Relaxed structures: I4/mcm Ta5Si3(211) on R-3m RbSmS2(10-14)

2 cells of Ta5Si3(211) on 4 of RbSmS2(10-14), with [11-3] along [3-2-1-1]; the film is strained by +4.4% and −4.8% in the plane and +0.9% along its normal. The learned potential PET-MAD placed the film on the substrate, for up to three pairs of terminations. DFT then relaxed up to 6 Å on each side of the interface, with the rest of the substrate held and the rest of the film rigid, and the same atoms of each slab alone.

The interface (24 Rb, 48 S, 48 Si, 24 Sm and 80 Ta atoms), relaxed in r2SCAN+rVV10:
224
Lattice="4.1383 9.0048 0 -12.4148 9.0048 0 0 0 44.8" pbc="T T F"
Rb -10.341 8.538 7.143
Rb -6.202 8.538 7.143
Rb -2.064 8.538 7.143
Rb 2.074 8.538 7.143
S 0.002 2.267 7.163
S -8.274 11.272 7.163
S -4.136 11.272 7.163
S 0.002 11.272 7.163
Sm -2.07 3.978 7.584
S -4.136 5.889 7.579
S 0.002 5.889 7.579
Sm -10.347 12.982 7.584
Sm -6.208 12.982 7.584
Sm -2.07 12.982 7.584
S -8.275 14.894 7.579
S -4.136 14.894 7.579
S -2.068 4.085 10.211
S -10.345 13.09 10.211
S -6.207 13.09 10.211
S -2.068 13.09 10.211
Rb 0.001 1.409 10.318
Sm -4.139 5.984 10.328
Sm -0.001 5.984 10.328
Rb -8.275 10.414 10.318
Rb -4.137 10.414 10.318
Rb 0.001 10.414 10.318
Sm -8.277 14.988 10.328
Sm -4.139 14.988 10.328
S -10.346 7.82 10.545
S -6.208 7.82 10.545
S -2.07 7.82 10.545
S 2.069 7.82 10.545
S -4.138 5.892 13.095
S 0 5.892 13.095
S -8.277 14.896 13.095
S -4.138 14.896 13.095
Rb -2.069 3.299 13.309
Sm -10.346 7.802 13.309
Sm -6.207 7.802 13.309
Sm -2.069 7.802 13.309
Sm 2.069 7.802 13.309
Rb -10.346 12.304 13.309
Rb -6.207 12.304 13.309
Rb -2.069 12.304 13.309
S 0 0.707 13.522
S -8.277 9.712 13.522
S -4.138 9.712 13.522
S 0 9.712 13.522
S -10.346 7.793 16.133
S -6.207 7.793 16.133
S -2.069 7.793 16.133
S 2.069 7.793 16.133
Sm 0 0.699 16.347
Rb -4.138 5.201 16.347
Rb 0 5.201 16.347
Sm -8.277 9.704 16.347
Sm -4.138 9.704 16.347
Sm 0 9.704 16.347
Rb -8.277 14.206 16.347
Rb -4.138 14.206 16.347
S -2.069 2.609 16.56
S -10.346 11.614 16.56
S -6.207 11.614 16.56
S -2.069 11.614 16.56
S -8.235 9.69 19.114
S 0.023 0.649 19.15
S -4.092 9.741 19.198
S -0.002 9.695 19.179
Sm -2.11 2.588 19.268
Rb -6.148 7.107 19.281
S 0.076 4.479 19.418
Rb 2.064 7.117 19.395
Sm -10.302 11.549 19.373
Sm -2.027 11.702 19.418
Rb -6.231 15.986 19.386
Rb -2.042 7.157 19.459
Sm -6.135 11.595 19.492
S -4.047 4.567 19.58
S -4.131 13.518 19.766
S -8.278 13.38 19.977
S -2.107 2.499 21.965
Sm -0.085 4.261 22.099
Rb -8.398 8.953 22.115
S -1.898 11.852 22.174
S -5.725 6.67 22.337
Rb 4.056 8.897 22.337
S -10.448 11.492 22.31
Sm -3.902 4.573 22.509
Rb -3.59 9.21 22.542
S -6.265 15.126 22.526
S -6.07 11.264 22.648
S -1.494 6.414 22.659
Sm -3.915 13.74 22.774
Sm -8.031 13.134 22.923
Rb -0.007 9.298 23.073
S 1.7 5.33 24.292
Si -1.696 3.047 24.712
Ta -5.496 7.108 24.722
Ta 1.006 2.755 24.779
Si -8.12 7.403 24.846
Ta -0.637 5.642 25.187
Ta -6.46 10.297 25.245
Si -1.566 12.177 25.266
Si -2.816 7.011 25.353
Si -8.783 11.448 25.354
Si -7.771 16.651 25.39
Ta -0.745 0.859 25.933
Ta -3.646 4.609 25.859
Ta -9.877 9.147 25.877
Ta -7.045 5.312 25.991
Ta 2.138 7.076 26.062
Ta -4.04 11.616 26.136
Ta 0.668 10.865 26.5
Ta -5.613 15.362 26.574
Ta -4.041 8.816 26.688
Ta -10.157 13.272 26.685
Ta -0.686 8.081 26.765
Si -1.919 10.329 26.823
Ta -6.848 12.635 26.795
Si -8.14 14.862 26.948
Ta -7.028 8.243 27.023
Ta -0.825 3.71 27.067
Si -5.111 6.338 27.387
Si -11.287 10.829 27.419
Si 0.362 5.822 27.813
Ta -2.403 6.154 27.916
Si -5.84 10.324 27.879
Ta -8.571 10.667 27.912
Si 1.675 8.712 27.978
Ta -1.744 12.665 28.011
Si -4.535 13.224 28.04
Ta -7.974 17.204 28.051
Si -3.168 3.6 28.429
Si -9.384 8.132 28.455
Ta -1.178 1.87 28.767
Ta -7.399 6.393 28.765
Si -2.286 8.597 28.766
Si -8.483 13.099 28.792
Ta 2.62 6.31 29.149
Ta -3.579 10.822 29.145
Ta -0.263 10.197 29.159
Ta -6.47 14.711 29.203
Ta 1.41 3.515 29.394
Ta -4.806 8 29.399
Ta -0.108 7.399 29.84
Ta -6.306 11.918 29.858
Ta -1.301 4.584 30.119
Ta -4.644 5.187 30.073
Ta -7.494 9.097 30.125
Ta -10.858 9.705 30.085
Si -2.629 6.808 30.471
Ta 2.533 9.049 30.461
Si -8.836 11.31 30.471
Ta -3.674 13.551 30.461
Si -1.69 11.775 30.767
Si -7.898 16.278 30.767
Si -0.376 2.188 31.271
Ta -3.109 2.64 31.262
Si -6.583 6.69 31.271
Ta -9.317 7.142 31.262
Si 0.992 5.146 31.364
Ta -2.481 9.199 31.371
Si -5.215 9.648 31.364
Ta -8.688 13.701 31.371
Si 0.241 9.063 31.871
Si -5.966 13.566 31.871
Si -2.958 5.026 32.167
Ta 2.225 7.287 32.173
Si -9.165 9.528 32.167
Ta -3.982 11.79 32.173
Ta -0.936 6.639 32.546
Ta -4.295 7.238 32.511
Ta -7.144 11.141 32.546
Ta -10.503 11.741 32.511
Ta -5.5 4.429 32.772
Ta -11.707 8.932 32.772
Ta -0.792 3.837 33.208
Ta -6.999 8.34 33.208
Ta 2.127 10.034 33.506
Ta -1.2 10.639 33.472
Ta -4.081 14.536 33.506
Ta -7.408 15.141 33.472
Si -3.329 3.241 33.833
Ta 1.834 5.468 33.833
Si -9.537 7.744 33.833
Ta -4.374 9.97 33.833
Si -2.394 8.207 34.167
Si -8.601 12.71 34.167
Ta 0.32 8.127 34.617
Ta -5.887 12.63 34.617
Ta -3.171 5.664 34.711
Si 3.049 7.598 34.664
Ta -9.379 10.167 34.711
Si -3.158 12.101 34.664
Si 0.27 1.529 34.762
Si -5.937 6.031 34.762
Si -0.473 5.54 35.167
Si -6.68 10.042 35.167
Ta 1.467 3.652 35.522
Ta -4.74 8.154 35.522
Si 0.455 10.505 35.711
Si -5.752 15.007 35.711
Ta -4.975 3.728 35.837
Ta -11.183 8.23 35.837
Ta -1.612 3.092 35.884
Ta -7.819 7.594 35.884
Ta -2.107 9.924 36.121
Ta -8.314 14.427 36.121
Ta 2.637 9.326 36.517
Ta -3.571 13.829 36.517
Ta 1.401 6.481 36.716
Ta -4.806 10.984 36.716
Ta -1.916 7.13 36.787
Ta -8.123 11.632 36.787
Ta -5.181 6.299 37.264
Si 0.127 8.705 37.307
Ta -11.388 10.802 37.264
Si -6.08 13.208 37.307
Si -3.024 4.794 37.363
Si -9.232 9.297 37.363
Ta -0.275 4.555 37.701
Ta -6.482 9.057 37.701
Si -3.825 8.74 37.879
Si -10.033 13.242 37.879

The strained slab of I4/mcm Ta5Si3(211) alone (48 Si and 80 Ta atoms), relaxed in r2SCAN+rVV10:
128
Lattice="4.1383 9.0048 0 -12.4148 9.0048 0 0 0 26.88" pbc="T T F"
Si -1.546 3.131 6.865
Si -7.753 7.634 6.865
Ta 1.091 2.901 7.014
Ta -5.117 7.404 7.014
Si -2.397 7.123 7.369
Si -8.605 11.625 7.368
Si -1.355 12.247 7.425
Si -7.562 16.749 7.425
Ta -0.218 5.647 7.496
Ta -6.425 10.15 7.496
Ta -3.413 4.752 7.946
Ta -9.621 9.254 7.946
Ta -0.562 0.929 8.042
Ta -6.769 5.431 8.042
Ta 2.344 7.111 8.234
Ta -3.864 11.613 8.234
Ta 0.868 10.988 8.629
Ta -5.34 15.491 8.629
Ta -0.427 8.158 8.877
Ta -3.773 8.838 8.861
Ta -6.634 12.661 8.877
Ta -9.981 13.341 8.861
Si -1.689 10.417 8.98
Si -7.897 14.92 8.98
Ta -0.605 3.769 9.223
Ta -6.812 8.271 9.223
Si -4.889 6.369 9.549
Si -11.097 10.871 9.549
Si 0.584 5.874 10.015
Ta -2.168 6.234 10.021
Si -5.623 10.376 10.015
Ta -8.375 10.737 10.021
Si 1.895 8.794 10.093
Ta -1.551 12.765 10.131
Si -4.312 13.296 10.093
Ta -7.758 17.267 10.131
Si -2.97 3.699 10.557
Si -9.177 8.201 10.557
Ta -0.991 1.933 10.903
Ta -7.199 6.436 10.903
Si -2.051 8.662 10.906
Si -8.259 13.165 10.906
Ta 2.853 6.382 11.254
Ta -0.043 10.282 11.279
Ta -3.355 10.885 11.254
Ta -6.25 14.784 11.279
Ta 1.614 3.557 11.538
Ta -4.593 8.059 11.538
Ta 0.104 7.482 11.971
Ta -6.103 11.984 11.971
Ta -1.083 4.65 12.248
Ta -4.439 5.244 12.203
Ta -7.291 9.153 12.248
Ta -10.646 9.746 12.203
Si -2.42 6.866 12.594
Ta 2.742 9.107 12.585
Si -8.628 11.368 12.594
Ta -3.466 13.609 12.585
Si -1.482 11.834 12.891
Si -7.689 16.336 12.891
Si -0.167 2.246 13.395
Ta -2.901 2.698 13.386
Si -6.375 6.749 13.395
Ta -9.108 7.201 13.386
Si 1.201 5.204 13.488
Ta -2.272 9.257 13.495
Si -5.006 9.706 13.488
Ta -8.479 13.759 13.495
Si 0.45 9.122 13.995
Si -5.758 13.624 13.995
Si -2.749 5.084 14.291
Ta 2.434 7.346 14.296
Si -8.957 9.587 14.291
Ta -3.774 11.848 14.296
Ta -4.087 7.296 14.634
Ta -10.294 11.799 14.634
Ta -0.727 6.697 14.669
Ta -6.935 11.199 14.669
Ta -5.292 4.487 14.895
Ta -11.499 8.99 14.895
Ta -0.583 3.896 15.331
Ta -6.791 8.398 15.331
Ta 2.335 10.092 15.629
Ta -0.992 10.697 15.595
Ta -3.872 14.594 15.629
Ta -7.199 15.199 15.595
Si -3.121 3.3 15.956
Ta 2.042 5.526 15.956
Si -9.328 7.802 15.956
Ta -4.165 10.028 15.956
Si -2.185 8.265 16.291
Si -8.393 12.768 16.291
Ta 0.529 8.186 16.741
Ta -5.678 12.688 16.741
Ta -2.963 5.722 16.834
Si 3.258 7.657 16.787
Ta -9.17 10.225 16.834
Si -2.949 12.159 16.787
Si 0.479 1.587 16.885
Si -5.728 6.089 16.885
Si -0.264 5.598 17.291
Si -6.471 10.1 17.291
Ta 1.676 3.71 17.645
Ta -4.532 8.212 17.645
Si 0.664 10.563 17.834
Si -5.543 15.065 17.834
Ta -1.403 3.15 18.007
Ta -4.767 3.786 17.96
Ta -7.611 7.652 18.007
Ta -10.974 8.289 17.96
Ta -1.898 9.983 18.245
Ta -8.106 14.485 18.245
Ta 2.845 9.384 18.641
Ta -3.362 13.887 18.641
Ta 1.61 6.539 18.839
Ta -4.598 11.042 18.839
Ta -1.707 7.188 18.91
Ta -7.915 11.69 18.91
Ta -4.972 6.358 19.388
Si 0.336 8.764 19.43
Ta -11.18 10.86 19.388
Si -5.872 13.266 19.43
Si -2.816 4.852 19.486
Si -9.023 9.355 19.486
Ta -0.066 4.613 19.825
Ta -6.274 9.115 19.825
Si -3.617 8.798 20.002
Si -9.824 13.3 20.002
